Relaxed structures: amorphous SiO2/HfO2 with an oxide layer of 75% Be and 25% Zr

Each slab has the added oxide between SiO2 below and HfO2 above. Learned potentials melted, quenched and relaxed it. DFT then relaxed only its middle, for up to 12 steps.

A slab (Be6Hf24O106Si24Zr2), relaxed in r2SCAN:
162
Lattice="10.5 0 0 0 10.5 0 0 0 28" pbc="T T F"
O 8.869 8.301 5.271
O 10.175 5.834 5.393
O 0.759 0.532 5.529
O 6.502 7.397 5.519
O 6.655 10.052 5.522
O 0.396 3.266 5.574
O 6.299 2.237 5.658
O 8.28 4 5.673
O 0.887 8.255 5.833
Si 7.415 8.677 5.916
Si 10.03 7.358 5.959
Si 9.808 4.388 6.067
O 5.803 4.938 6.071
Si 6.811 3.659 6.265
Si 0.844 1.93 6.38
Si 6.358 0.833 6.503
Si 0.954 9.727 6.515
Si 6.037 6.415 6.714
O 2.39 1.992 6.942
O 4.859 0.7 7.219
O 2.43 9.941 7.183
O 7.738 0.859 7.401
O 4.779 7.23 7.356
O 9.678 7.114 7.523
O 10.159 9.803 7.537
O 10.222 1.77 7.579
O 7.6 8.695 7.558
Si 3.263 0.778 7.653
O 9.866 4.404 7.682
O 6.827 3.411 7.861
O 7.197 6.24 7.873
Si 9.21 0.554 8.048
Si 8.287 7.394 8.291
O 2.878 5.903 8.423
O 4.265 3.652 8.68
Si 3.914 7.117 8.699
O 1.406 3.932 9.023
Si 5.792 3.259 9.106
O 3.063 0.934 9.216
Si 10.359 4.404 9.191
Si 2.93 4.46 9.229
O 3.355 8.418 9.423
O 9.228 0.444 9.694
O 5.797 1.753 9.683
O 5.051 6.563 9.817
O 8.64 7.897 9.769
O 10.009 5.779 10.038
O 9.537 3.381 10.154
O 6.244 4.217 10.298
Si 2.54 0.946 10.724
O 1.007 1.418 10.791
O 3.035 4.402 10.841
O 5.046 9.981 10.759
Si 5.969 5.693 10.869
Si 8.968 6.743 10.87
Si 3.784 8.987 10.886
Si 10.064 0.689 11.06
Si 5.302 1.078 11.076
O 7.472 6.247 11.142
O 2.431 9.877 11.245
O 3.781 1.632 11.512
Si 9.67 3.404 11.777
O 9.228 1.791 12.011
O 1.611 6.206 11.976
Si 2.064 4.702 12.131
O 10.314 9.995 12.11
O 6.37 1.325 12.202
O 0.689 3.759 12.195
O 9.65 7.31 12.235
O 3.962 8.026 12.153
O 5.271 5.655 12.294
Be 0.714 7.221 12.522
O 8.555 4.206 12.62
Be 7.811 1.356 12.805
Be 1.259 9.787 12.784
Be 4.702 6.86 12.909
O 2.952 4.437 13.446
O 1.272 8.333 13.404
O 7.841 10.381 13.539
O 2.226 0.104 13.707
Zr 9.027 8.842 13.854
O 7.611 2.318 14.099
Si 7.906 3.913 14.127
Hf 3.241 8.646 14.161
O 4.586 7.123 14.42
O 4.702 10.023 14.382
O 4.919 2.17 14.639
O 6.55 4.734 14.586
O 7.612 7.725 14.642
Hf 6.352 0.706 14.777
Zr 4.345 4.079 14.785
Hf 3.171 1.004 15.232
O 9.069 4.282 15.155
O 9.921 9.486 15.44
O 2.832 3.003 15.753
Hf 6.431 6.596 15.788
O 2.653 9.035 16.017
O 7.36 0.575 16.416
O 4.705 5.308 16.355
O 1.527 0.911 16.48
O 4.431 0.44 16.752
O 0.745 4.797 17.044
Hf 9.216 4.274 17.12
O 7.821 5.973 17.12
Hf 0.371 9.793 17.102
Hf 1.475 2.82 17.304
O 5.477 7.602 17.332
O 10.008 2.45 17.538
Hf 3.935 8.97 17.551
O 0.455 7.94 17.671
O 7.654 3.116 17.874
O 5.031 3.255 17.998
O 2.982 7.28 18.127
Hf 7.984 1.103 18.22
Be 6.378 3.824 18.189
Hf 4.407 5.808 18.294
Hf 1.086 6.275 18.416
Hf 4.357 1.484 18.523
O 9.561 10.354 18.511
O 2.586 2.287 18.725
Be 7.932 5.973 18.831
O 3.037 10.11 18.85
O 6.209 0.31 18.871
O 2.695 4.975 18.887
O 6.371 5.216 18.922
O 9.531 5.405 18.881
O 0.97 1.126 20.515
O 4.473 1.121 20.514
O 7.978 1.125 20.518
O 0.973 6.377 20.527
O 4.475 6.372 20.524
O 7.981 6.374 20.523
O 0.977 3.849 20.723
O 4.473 3.845 20.712
O 7.978 3.848 20.718
O 0.977 9.096 20.715
O 4.478 9.094 20.709
O 7.981 9.097 20.712
Hf 2.726 4.963 21.01
Hf 6.226 4.962 21.004
Hf 9.727 4.965 21.011
Hf 2.728 10.211 20.994
Hf 6.229 10.212 20.998
Hf 9.729 10.216 21.001
Hf 0.975 2.374 22.105
Hf 4.474 2.374 22.1
Hf 7.976 2.376 22.105
Hf 0.978 7.63 22.11
Hf 4.479 7.628 22.104
Hf 7.98 7.628 22.105
O 2.723 1.081 22.466
O 6.225 1.081 22.471
O 9.725 1.083 22.475
O 2.727 3.522 22.537
O 6.222 3.522 22.527
O 9.725 3.525 22.537
O 2.728 6.335 22.481
O 6.23 6.332 22.475
O 9.727 6.335 22.485
O 2.731 8.777 22.528
O 6.229 8.774 22.526
O 9.729 8.779 22.532

A slab (Be6Hf24O106Si24Zr2), relaxed in r2SCAN:
162
Lattice="10.5 0 0 0 10.5 0 0 0 28" pbc="T T F"
O 4.819 0.511 5.381
O 2.461 5.691 5.544
O 5.513 8.206 5.532
O 1.726 8.403 5.647
O 7.354 10.024 5.648
O 10.147 10.12 5.621
O 2.208 0.648 5.709
O 3.628 3.132 5.735
O 5.112 5.533 5.721
O 7.657 6.452 5.686
O 10.402 6.494 5.915
Si 5.764 9.775 5.976
Si 3.611 1.467 6.057
Si 3.704 4.766 6.147
Si 6.106 6.777 6.124
Si 1.202 9.896 6.127
Si 1.471 6.856 6.182
Si 8.765 9.824 6.465
Si 8.962 6.721 6.656
O 8.879 8.307 7.061
O 5.441 9.821 7.583
O 8.666 0.412 7.655
O 3.866 1.414 7.658
O 6.324 6.992 7.73
O 1.096 9.805 7.731
O 8.414 3.063 7.803
O 3.632 4.993 7.768
O 1.766 6.825 7.791
O 8.94 5.704 7.936
Si 5.03 0.634 8.474
O 6.371 1.542 8.525
Si 7.987 1.631 8.452
Si 3.048 6.274 8.612
Si 8.961 4.293 8.733
O 4.09 7.516 8.811
O 0.325 1.436 9.125
O 0.04 3.918 9.093
Si 5.599 6.973 9.152
Si 0.766 10.391 9.188
O 5.608 5.431 9.78
O 10.079 9.486 9.787
O 4.478 0.544 9.97
O 8.341 1.73 10.04
Si 0.769 2.74 10.018
O 8.118 4.546 10.069
O 2.331 5.894 10.052
O 2.406 2.386 10.246
O 6.389 7.861 10.239
O 2.029 10.291 10.198
Si 3.063 0.942 10.693
Si 6.683 4.706 10.768
O 8.91 7.455 10.926
Si 10.007 8.635 11.144
O 6.353 3.18 11.267
Si 7.458 1.929 11.372
Si 7.395 7.418 11.431
O 0.929 7.926 11.383
O 0.246 2.937 11.497
Si 1.943 6.633 11.47
O 6.973 0.437 11.805
O 6.995 5.879 11.915
O 3.411 7.204 11.871
O 3.397 0.781 12.271
O 9.401 9.665 12.292
O 8.427 2.364 12.6
Be 9.801 3.181 12.579
O 1.311 5.763 12.682
O 7.196 8.447 12.667
Si 7.863 9.954 12.787
O 4.672 8.989 13.154
Si 4.173 7.445 13.269
Si 3.799 10.331 13.537
O 5.014 6.077 13.63
O 8.822 6.511 13.905
O 9.684 3.864 13.964
O 7.777 0.209 14.248
O 2.479 9.833 14.302
Hf 0.09 5.782 14.35
O 4.81 0.7 14.524
Zr 7.009 6.192 14.486
O 3.117 7.292 14.494
Be 2.026 8.42 14.605
Hf 8.224 2.603 14.7
O 6.917 4.056 14.832
O 1.551 4.343 15.085
Zr 3.355 5.197 15.112
O 0.763 7.656 15.059
O 6.305 7.863 15.225
Be 4.228 1.802 15.507
O 4.311 3.353 15.459
Hf 6.532 10.391 15.927
O 9.317 2.657 16.346
O 6.87 1.889 16.383
O 10.108 5.652 16.48
O 4.855 5.719 16.575
O 7.304 5.782 16.65
O 2.343 5.936 16.742
O 3.89 1.075 16.839
Hf 5.957 3.96 16.815
O 7.793 9.173 16.793
Hf 0.512 3.795 16.947
O 5.155 9.419 16.95
Be 3.715 9.986 16.915
O 1.309 1.95 16.989
Hf 0.939 7.73 17.117
Hf 5.98 7.542 17.235
O 0.174 9.566 17.201
O 2.709 8.91 17.259
Be 0.727 0.514 17.748
O 4.403 3.709 18.148
Hf 8.698 5.759 18.202
Hf 2.897 2.125 18.256
Hf 8.376 2.145 18.252
Hf 3.448 5.586 18.344
O 9.784 7.461 18.347
Hf 8.946 9.436 18.378
O 9.822 0.818 18.476
O 7.092 3.848 18.53
O 9.664 3.959 18.48
O 1.885 3.961 18.603
O 4.452 7.356 18.563
O 7.316 0.431 18.723
Be 3.17 8.343 18.707
O 1.931 0.459 18.823
O 7.242 7.295 18.763
O 1.974 7.224 18.851
O 3.101 2.11 20.376
O 8.354 2.11 20.394
O 3.097 5.609 20.375
O 8.349 5.614 20.393
O 3.103 9.123 20.377
O 8.358 9.12 20.394
O 0.572 2.11 20.58
O 5.828 2.112 20.586
O 0.569 5.609 20.577
O 5.823 5.614 20.58
O 0.575 9.112 20.582
O 5.829 9.115 20.585
Hf 1.689 0.362 20.862
Hf 6.943 0.363 20.879
Hf 1.685 3.86 20.86
Hf 6.939 3.863 20.876
Hf 1.684 7.361 20.858
Hf 6.938 7.363 20.877
Hf 4.348 2.112 21.967
Hf 9.606 2.108 21.977
Hf 4.347 5.612 21.964
Hf 9.603 5.608 21.976
Hf 4.351 9.115 21.965
Hf 9.608 9.11 21.977
O 3.058 0.367 22.337
O 3.054 3.863 22.333
O 8.308 3.861 22.35
O 3.055 7.364 22.327
O 0.255 0.359 22.397
O 5.498 0.362 22.399
O 8.312 0.362 22.355
O 0.251 3.859 22.394
O 5.494 3.865 22.394
O 0.251 7.356 22.392
O 5.493 7.362 22.395
O 8.309 7.363 22.35

A slab (Be6Hf24O106Si24Zr2), relaxed in r2SCAN:
162
Lattice="10.5 0 0 0 10.5 0 0 0 28" pbc="T T F"
O 3.666 2.724 5.342
O 3.032 5.545 5.265
O 1.016 7.548 5.299
O 10.329 9.98 5.49
O 8.821 7.913 5.566
O 4.324 0.111 5.726
O 6.169 8.656 5.69
O 1.853 0.997 5.873
O 6.963 6.157 5.93
Si 2.386 6.914 5.947
O 3.54 8.05 5.927
O 9.912 2.078 5.986
Si 3.625 4.202 6.031
Si 10.304 8.427 5.968
Si 3.38 1.358 6.193
Si 7.364 7.682 6.233
Si 0.332 0.782 6.309
Si 4.714 9.126 6.271
O 7.902 3.769 6.418
O 5.187 4.408 6.399
O 10.488 4.592 6.71
Si 6.7 4.818 6.776
Si 9.413 3.357 6.854
O 2.556 3.998 7.255
O 1.871 6.428 7.43
O 10.494 8.426 7.598
Si 1.29 4.928 7.666
O 3.558 1.579 7.8
O 7.48 7.823 7.833
O 0.295 0.471 7.912
O 4.841 9.188 7.872
O 9.469 2.91 8.414
O 6.757 5.049 8.387
Si 10.331 9.633 8.688
O 4.723 3.605 9.014
Si 4.301 2.062 9.144
O 0.792 4.59 9.24
O 8.811 9.685 9.219
Si 7.712 8.461 9.301
O 5.389 0.864 9.378
Si 5.035 9.773 9.358
Si 5.879 4.572 9.636
O 0.961 9.172 9.744
Si 10.134 3.417 9.848
O 6.339 9.019 9.949
O 2.75 6.236 10.224
O 3.653 9.498 10.176
Be 1.336 5.864 10.259
O 8.344 7.345 10.264
O 5.32 5.906 10.36
O 3.369 2.053 10.464
O 0.395 2.232 10.646
O 6.669 3.614 10.6
Si 2.166 9.386 10.787
O 9.285 4.092 11.041
O 0.21 6.399 10.999
Si 3.946 5.944 11.249
Si 9.389 7.074 11.458
O 1.646 0.202 11.577
O 3.774 4.402 11.764
Si 3.606 2.835 11.874
Si 1.013 1.617 12.043
Be 6.353 3.321 11.997
O 2.063 8.398 12.058
O 9.655 8.336 12.447
O 5.087 2.39 12.486
O 2.198 2.559 12.627
Si 8.802 4.385 12.616
O 8.558 6.075 12.551
O 4.033 6.834 12.563
O 7.448 3.587 13.004
Be 2.91 7.614 13.148
O 0.061 1.062 13.229
Zr 1.024 9.512 13.586
O 9.886 4.205 13.786
O 7.95 0.736 13.935
O 2.682 0.116 13.955
Zr 6.187 1.438 14.056
Hf 8.67 7.644 14.191
O 2.082 7.965 14.465
O 5.31 10.261 14.533
O 6.939 8.245 14.723
O 9.861 9.068 14.883
Hf 9.496 0.847 15.159
O 9.393 6.404 15.444
O 4.5 7.769 15.449
Si 5.632 8.917 15.378
Si 2.492 0.702 15.451
O 2.738 2.271 15.626
O 6.23 2.608 15.551
O 0.95 0.185 15.685
Hf 9.861 4.487 15.83
O 9.501 2.572 15.987
Hf 2.842 8.289 16.383
O 3.326 10.273 16.54
O 1.207 4.737 16.777
O 8.78 10.427 16.796
O 4.64 4.611 17.04
O 8.067 4.678 17.048
O 1.038 7.682 17.028
O 5.755 9.406 16.955
Hf 2.896 3.367 17.286
Hf 6.306 3.373 17.347
Hf 9.791 8.626 17.325
O 7.97 7.883 17.394
O 4.418 2.195 17.879
O 3.194 7.119 18.042
Be 6.64 8.554 18.013
O 6.724 1.668 18.264
Hf 4.895 0.333 18.377
O 1.706 2.179 18.438
Hf 1.174 6.016 18.476
Hf 7.992 6.111 18.519
Hf 4.642 5.88 18.621
O 9.864 6.9 18.646
O 6.16 7.147 18.624
Hf 8.444 0.695 18.653
O 9.703 2.025 18.913
Be 0.357 2.938 18.853
O 10.41 4.439 19.029
O 2.892 4.681 19.034
O 9.911 9.664 19.019
O 6.439 4.625 19.058
O 6.607 9.755 19.11
O 3.021 10.277 19.091
Be 1.874 0.84 19.226
O 1.258 0.559 20.702
O 4.766 0.561 20.697
O 8.268 0.555 20.706
O 1.255 5.807 20.702
O 4.764 5.806 20.698
O 8.26 5.806 20.702
O 1.259 3.282 20.89
O 4.762 3.285 20.891
O 8.259 3.278 20.891
O 1.263 8.534 20.893
O 4.767 8.536 20.882
O 8.269 8.531 20.893
Hf 3.009 4.402 21.184
Hf 6.513 4.403 21.185
Hf 10.008 4.401 21.184
Hf 3.016 9.654 21.18
Hf 6.519 9.654 21.18
Hf 10.016 9.654 21.191
Hf 1.261 1.818 22.283
Hf 4.763 1.819 22.28
Hf 8.261 1.817 22.286
Hf 1.26 7.068 22.282
Hf 4.763 7.071 22.275
Hf 8.262 7.066 22.284
O 3.017 0.53 22.647
O 6.513 0.53 22.649
O 3.011 5.782 22.648
O 10.016 0.529 22.663
O 3.01 2.971 22.711
O 6.511 2.971 22.715
O 10.009 2.969 22.711
O 6.513 5.78 22.654
O 10.01 5.777 22.654
O 3.016 8.221 22.705
O 6.511 8.222 22.705
O 10.013 8.219 22.718

A slab (Be6Hf24O106Si24Zr2), relaxed in r2SCAN:
162
Lattice="10.5 0 0 0 10.5 0 0 0 28" pbc="T T F"
O 9.397 2.346 5.187
O 0.727 4.237 5.22
O 8.346 4.826 5.194
Si 9.644 3.925 5.589
O 1.41 1.772 5.657
O 10.32 10.194 5.678
O 6.551 6.678 5.8
O 3.377 3.662 5.864
Si 10.37 1.303 5.973
Si 1.814 3.294 6.067
O 2.364 9.515 6.182
Si 7.235 5.285 6.31
O 4.699 8.564 6.406
O 6.019 4.172 6.455
Si 0.819 9.331 6.633
O 4.219 6.012 6.725
Si 4.443 4.417 6.848
Si 5.361 7.169 6.793
O 0.429 7.787 6.961
O 9.6 4.135 7.176
Si 3.451 9.07 7.31
O 9.992 1.498 7.554
O 1.483 3.366 7.665
O 7.773 5.666 7.82
O 2.749 7.837 8.148
O 0.869 9.965 8.133
Si 0.24 4.218 8.294
Si 1.226 7.245 8.309
O 5.928 7.349 8.32
O 4.053 10.207 8.313
O 4.112 3.984 8.373
O 0.948 5.666 8.406
Si 10.428 0.563 8.808
Si 7.351 6.808 8.942
O 8.194 8.194 9.08
O 8.995 0.104 9.37
O 0.595 7.902 9.637
O 10.278 3.672 9.726
O 6.313 9.97 9.715
Si 4.693 9.826 9.797
Si 3.7 4.255 9.905
Si 7.878 9.56 9.931
O 0.786 1.28 9.976
O 3.657 5.856 9.993
O 2.316 3.496 10.263
Si 0.902 2.802 10.52
O 7.431 6.221 10.475
O 4.243 8.397 10.452
O 4.022 0.429 10.795
O 4.667 3.715 11.118
Si 3.685 7.018 11.127
Si 0.611 7.529 11.195
O 9.928 6.465 11.433
O 8.245 9.532 11.493
O 2.111 7.103 11.578
Si 8.351 6.283 11.859
Be 9.606 9.899 11.962
O 0.574 2.802 12.079
O 0.282 8.866 12.078
Si 4.003 0.325 12.405
O 4.54 6.559 12.382
O 8.264 4.8 12.562
Si 4.292 3.456 12.671
O 5.404 10.102 12.832
O 10.06 0.497 12.96
O 4.114 1.855 12.985
O 7.938 7.318 13.017
O 2.773 10.012 13.077
Si 0.028 1.986 13.344
O 2.89 3.978 13.289
Be 5.073 5.882 13.596
O 5.39 4.238 13.675
Be 8.278 8.505 13.875
O 9.439 2.938 14.039
Si 9.01 4.52 13.972
Hf 0.983 9.55 13.981
O 10.184 5.552 14.247
O 6.52 1.542 14.345
O 1.73 7.513 14.275
Si 6.033 10.491 14.262
O 1.236 1.644 14.39
Be 1.077 6.077 14.505
O 7.286 9.515 14.631
O 9.616 8.991 14.681
O 4.957 6.744 14.893
Hf 2.431 3.14 15.041
O 7.942 4.553 15.255
Hf 3.382 8.092 15.288
O 1.893 5.036 15.402
O 4.863 10.148 15.357
Zr 6.137 3.148 15.468
O 1.985 9.569 15.775
O 4.183 2.876 15.924
Be 5.695 7.166 16.135
Hf 8.659 10 16.273
O 9.793 1.05 16.676
O 6.64 1.522 16.893
O 6.971 6.83 16.879
O 2.771 6.965 16.852
O 4.819 8.251 16.941
O 1.357 3.11 17.136
Zr 8.334 5.337 17.191
O 10.34 5.968 17.349
Be 2.068 10.041 17.258
O 3.248 0.55 17.442
O 6.559 4.094 17.365
Hf 1.835 5.213 17.416
O 9.629 8.826 17.427
Hf 5.227 10.496 17.398
O 7.099 9.549 17.553
O 8.909 3.665 18.232
Hf 10.253 2.115 18.253
O 3.308 4.283 18.331
O 1.71 9 18.382
Hf 3.157 2.354 18.522
Hf 7.028 2.553 18.591
Hf 10.487 7.623 18.609
Hf 6.6 7.9 18.648
Hf 3.457 7.881 18.65
O 5.112 1.625 18.96
O 8.462 6.748 19.024
O 8.534 1.274 19.096
O 1.454 1.432 19.137
O 1.702 6.491 19.121
O 5.067 6.635 19.115
O 4.967 9.299 19.074
O 3.306 2.528 20.726
O 6.806 2.53 20.727
O 10.3 2.532 20.728
O 3.305 7.78 20.738
O 6.807 7.782 20.739
O 10.298 7.784 20.741
O 3.307 0.002 20.924
O 6.808 0.002 20.927
O 10.307 0.004 20.927
O 3.308 5.255 20.93
O 6.809 5.255 20.931
O 10.308 5.257 20.934
Hf 1.557 1.118 21.209
Hf 5.059 1.117 21.209
Hf 8.557 1.12 21.212
Hf 1.558 6.37 21.223
Hf 5.06 6.369 21.223
Hf 8.557 6.373 21.227
Hf 3.308 3.779 22.312
Hf 6.809 3.779 22.315
Hf 10.308 3.781 22.315
Hf 3.308 9.035 22.319
Hf 6.808 9.035 22.321
Hf 10.306 9.037 22.322
O 1.557 2.487 22.68
O 5.057 2.486 22.681
O 8.556 2.487 22.687
O 1.561 4.927 22.746
O 5.058 4.926 22.745
O 8.559 4.928 22.747
O 1.555 7.741 22.694
O 5.056 7.74 22.695
O 8.555 7.741 22.701
O 1.559 10.182 22.74
O 5.056 10.182 22.741
O 8.558 10.184 22.743

A slab (Be6Hf24O106Si24Zr2), relaxed in r2SCAN:
162
Lattice="10.5 0 0 0 10.5 0 0 0 28" pbc="T T F"
O 9.19 0.723 5.236
O 6.332 1.3 5.215
O 3.861 0.31 5.378
O 1.359 10.039 5.461
O 3.289 8.157 5.642
O 3.444 5.372 5.794
Si 7.74 1.018 5.989
Si 2.856 9.693 6.024
Si 10.483 0.13 6.107
Si 4.929 1.329 6.069
O 4.402 2.863 6.149
Si 3.821 6.833 6.421
O 5.456 6.79 6.438
Si 3.469 4.04 6.744
O 7.414 4.981 6.708
O 1.947 3.514 6.794
O 8.003 7.577 6.804
O 7.447 10.14 6.771
O 9.841 3.925 6.942
O 0.426 1.409 6.977
O 7.867 2.301 6.976
O 9.927 9.384 6.98
Si 6.879 6.454 7.133
Si 0.567 2.962 7.368
Si 8.284 3.799 7.404
Si 8.409 9.022 7.409
O 5.157 0.792 7.602
O 3.045 9.826 7.654
O 3.082 6.84 7.899
O 3.98 4.497 8.249
O 5.314 8.679 8.422
Si 4.472 10.071 8.428
O 6.716 6.516 8.752
O 0.556 2.949 8.986
O 8.104 3.951 8.995
O 8.279 9.181 9.001
Si 3.414 5.781 9.071
Si 5.727 7.517 9.54
O 2.113 5.213 9.825
Si 0.9 4.157 10.031
O 4.463 6.586 10.029
O 4.034 10.375 9.971
O 10.082 5.052 10.212
Si 8.731 4.185 10.462
Si 8.048 8.924 10.612
O 6.532 8.216 10.746
O 9.051 2.655 10.89
Si 3.248 10.161 11.35
O 7.986 10.38 11.283
O 1.824 0.484 11.409
O 1.17 3.354 11.4
O 9.119 8.039 11.417
O 3.706 2.673 11.609
O 7.998 4.881 11.723
O 6.277 2.083 11.824
O 2.963 8.698 11.947
Hf 8.161 1.599 12.174
Si 4.856 1.916 12.438
Si 2.401 3.236 12.377
O 4.283 0.328 12.504
Si 1.115 0.82 12.83
O 2.798 4.681 12.905
Be 9.549 8.088 12.855
O 10.027 1.108 13.136
Si 7.769 4.623 13.35
O 1.903 2.1 13.473
O 6.229 5.089 13.522
O 4.272 6.783 13.642
O 0.278 7.473 13.635
O 8.286 3.097 13.674
Be 5.801 6.534 13.667
O 1.097 9.954 13.717
Zr 2.303 8.252 13.788
O 8.812 9.205 13.841
O 4.723 2.285 13.992
Be 4.749 10.125 13.979
Si 3.368 5.54 14.119
O 6.248 10.136 14.054
Be 9.982 10.238 14.177
O 6.847 7.528 14.268
O 8.597 5.652 14.384
Si 7.313 9.063 14.572
O 0.245 4.189 14.69
O 2.156 6.402 14.746
O 3.622 9.476 14.829
O 3.828 4.438 15.232
Hf 0.088 6.077 15.209
Si 4.92 3.146 15.338
Be 7.665 6.584 15.331
Zr 10.138 2.509 15.41
O 9.981 0.292 15.609
O 6.423 3.463 15.636
O 7.569 9.124 16.169
O 9.395 7.326 16.343
O 4.209 2.34 16.553
O 7.019 6.174 16.637
O 8.662 2.589 16.713
O 1.284 2.658 16.702
O 4.471 7.514 16.77
O 1.512 8.544 16.764
O 1.242 5.61 16.958
Hf 3.534 9.187 16.991
Hf 9.627 9.335 17
Hf 2.907 4.269 17.325
Hf 7.1 4.223 17.375
O 4.908 4.622 17.54
O 5.372 10.25 17.537
Be 6.754 9.384 17.636
O 8.948 4.957 17.846
O 2.985 0.396 18.138
O 8.069 10.21 18.129
O 10.426 0.274 18.22
Hf 4.731 1.47 18.319
Hf 8.291 6.695 18.334
Hf 1.508 7.115 18.307
Hf 1.354 1.596 18.424
Hf 5.024 6.489 18.404
Hf 8.637 1.552 18.46
O 6.668 2.483 18.651
O 3.028 5.72 18.682
O 6.62 8.11 18.701
O 3.07 2.895 18.849
O 10.08 7.951 18.765
O 3.141 8.255 18.864
O 10.206 2.739 18.975
O 6.728 5.48 19.018
O 1.391 1.682 20.51
O 4.888 1.683 20.512
O 8.39 1.683 20.511
O 1.392 6.933 20.514
O 4.889 6.932 20.515
O 8.387 6.934 20.515
O 1.389 4.204 20.703
O 4.889 4.205 20.707
O 8.39 4.205 20.705
O 1.389 9.454 20.705
O 4.892 9.457 20.704
O 8.388 9.454 20.708
Hf 3.139 3.087 20.995
Hf 6.639 3.088 20.995
Hf 10.139 3.087 20.995
Hf 3.14 8.337 20.998
Hf 6.638 8.336 21.001
Hf 10.139 8.337 20.999
Hf 1.39 0.421 22.091
Hf 4.891 0.421 22.093
Hf 8.39 0.42 22.094
Hf 1.39 5.67 22.093
Hf 4.889 5.671 22.096
Hf 8.389 5.671 22.094
O 3.138 1.711 22.468
O 6.64 1.705 22.463
O 10.139 1.707 22.464
O 3.137 4.519 22.522
O 6.64 4.516 22.524
O 10.14 4.517 22.522
O 3.139 6.961 22.471
O 6.636 6.956 22.47
O 10.139 6.958 22.468
O 3.141 9.771 22.521
O 6.638 9.765 22.529
O 10.14 9.767 22.526

A slab (Be6Hf24O106Si24Zr2), relaxed in r2SCAN:
162
Lattice="10.5 0 0 0 10.5 0 0 0 28" pbc="T T F"
O 3.067 4.83 5.339
O 4.667 7.1 5.407
O 5.625 4.54 5.459
O 2.52 8.545 5.534
O 5.421 1.825 5.719
O 1.335 2.779 5.748
O 0.708 10.421 5.791
Si 4.436 5.567 5.853
O 0.04 7.7 5.868
O 4.965 9.688 5.851
O 9.241 5.176 5.979
Si 4.02 8.399 6.143
O 3.071 0.876 6.24
O 7.597 3.036 6.218
Si 5.995 3.208 6.324
Si 1.106 8.886 6.251
Si 1.522 1.25 6.354
Si 2.011 4.146 6.381
Si 4.64 0.647 6.485
Si 10.241 6.297 6.646
O 1.077 5.396 6.835
Si 8.636 4.002 6.949
O 4.352 5.691 7.473
O 9.753 3.099 7.689
O 2.792 3.655 7.734
O 5.402 3.393 7.848
O 3.855 8.33 7.773
O 1.115 1.322 7.899
O 1.316 8.785 7.878
O 5.012 0.699 8.069
O 7.817 4.798 8.105
O 9.558 6.74 8.066
Si 4.153 4.334 8.332
Si 10.461 2.067 8.707
Si 2.661 8.774 8.795
Si 8.626 5.834 9.034
O 9.568 0.877 9.372
Si 4.431 0.563 9.534
O 3.1 10.159 9.46
O 7.549 6.872 9.711
O 0.515 2.962 9.934
O 3.967 4.78 9.898
O 3.999 2.062 10.006
O 2.219 7.804 10.031
O 9.392 5.162 10.272
O 5.704 10.433 10.363
O 0.069 9.235 10.731
Si 9.754 0.114 10.8
O 5.146 7.13 10.87
Si 4.637 5.572 11.142
Si 6.723 6.627 11.057
O 6.994 2.189 11.156
Si 1.131 8.073 11.222
Si 6.862 0.556 11.266
O 6.204 5.056 11.312
O 8.238 10.249 11.271
Be 10.256 5.448 11.445
Si 0.593 2.714 11.517
Si 3.523 2.093 11.567
O 10.458 1.222 11.813
O 0.497 6.717 11.773
O 3.454 0.554 11.883
O 2.152 2.836 11.897
O 4.66 2.852 12.416
O 7.438 7.128 12.423
O 10.481 3.863 12.536
O 3.799 5.559 12.538
O 1.918 8.825 12.456
Si 6.218 2.508 12.582
Be 2.835 10.051 12.697
O 6.307 0.74 12.85
O 6.766 3.426 13.694
Be 2.145 8.535 13.992
Si 3.803 6.027 14.095
Be 6.297 10.283 14.108
O 5.854 8.796 14.216
O 3.208 9.958 14.201
O 3.378 7.588 14.277
Zr 7.173 7.187 14.368
Hf 0.294 3.133 14.607
Be 7.874 3.772 14.589
O 1.683 1.74 14.739
O 9.11 10.224 14.66
O 8.924 2.628 14.83
O 5.333 6.022 14.792
Be 4.323 8.875 14.796
O 2.753 5.148 14.963
O 1.023 8.985 15.002
O 8.056 5.26 15.055
O 9.111 7.615 15.052
Si 9.929 8.995 15.328
O 6.54 0.545 15.361
O 0.24 4.679 15.838
Zr 2.343 0.249 15.892
Hf 8.592 0.915 16.203
O 4.212 9.523 16.344
O 10.489 1.778 16.637
O 6.975 7.431 16.599
Hf 9.021 5.794 16.739
O 3.721 1.534 16.843
Hf 1.996 5.628 16.78
O 7.143 2.277 16.9
Hf 5.417 5.935 16.934
O 3.593 6.974 16.857
O 9.885 9.443 16.92
O 0.346 6.859 16.986
Hf 5.627 0.582 17.128
O 4.257 4.414 17.352
O 7.518 10.188 17.537
O 7.077 5.018 17.557
O 1.952 9.53 17.73
O 1.807 4.087 18.018
O 9.309 4.264 18.067
Hf 3.646 8.472 18.183
Hf 0.206 2.768 18.311
Hf 3.547 2.858 18.341
Hf 0.351 8.324 18.354
Hf 7.082 8.432 18.36
Hf 7.435 3.292 18.505
O 5.337 9.572 18.558
O 5.442 7.041 18.719
O 8.905 7.373 18.677
O 1.903 1.72 18.836
O 8.919 1.85 18.836
O 5.463 2.067 18.78
O 1.996 7.164 18.828
O 0.185 0.025 20.399
O 3.684 0.023 20.4
O 7.185 0.024 20.398
O 0.187 5.274 20.401
O 3.684 5.273 20.402
O 7.184 5.274 20.4
O 0.187 2.551 20.594
O 3.686 2.551 20.595
O 7.185 2.55 20.593
O 0.186 7.801 20.594
O 3.685 7.799 20.597
O 7.186 7.8 20.593
Hf 1.935 1.438 20.884
Hf 5.435 1.437 20.883
Hf 8.936 1.438 20.882
Hf 1.935 6.687 20.886
Hf 5.435 6.686 20.885
Hf 8.936 6.687 20.885
Hf 0.186 4.023 21.983
Hf 3.686 4.022 21.985
Hf 7.186 4.022 21.984
Hf 0.186 9.274 21.984
Hf 3.687 9.273 21.985
Hf 7.186 9.273 21.981
O 1.933 0.068 22.358
O 5.436 0.068 22.357
O 8.934 0.067 22.355
O 1.937 2.875 22.408
O 5.436 2.877 22.408
O 8.935 2.875 22.407
O 1.933 5.317 22.36
O 5.435 5.318 22.36
O 8.935 5.316 22.357
O 1.936 8.126 22.41
O 5.437 8.128 22.407
O 8.936 8.126 22.409
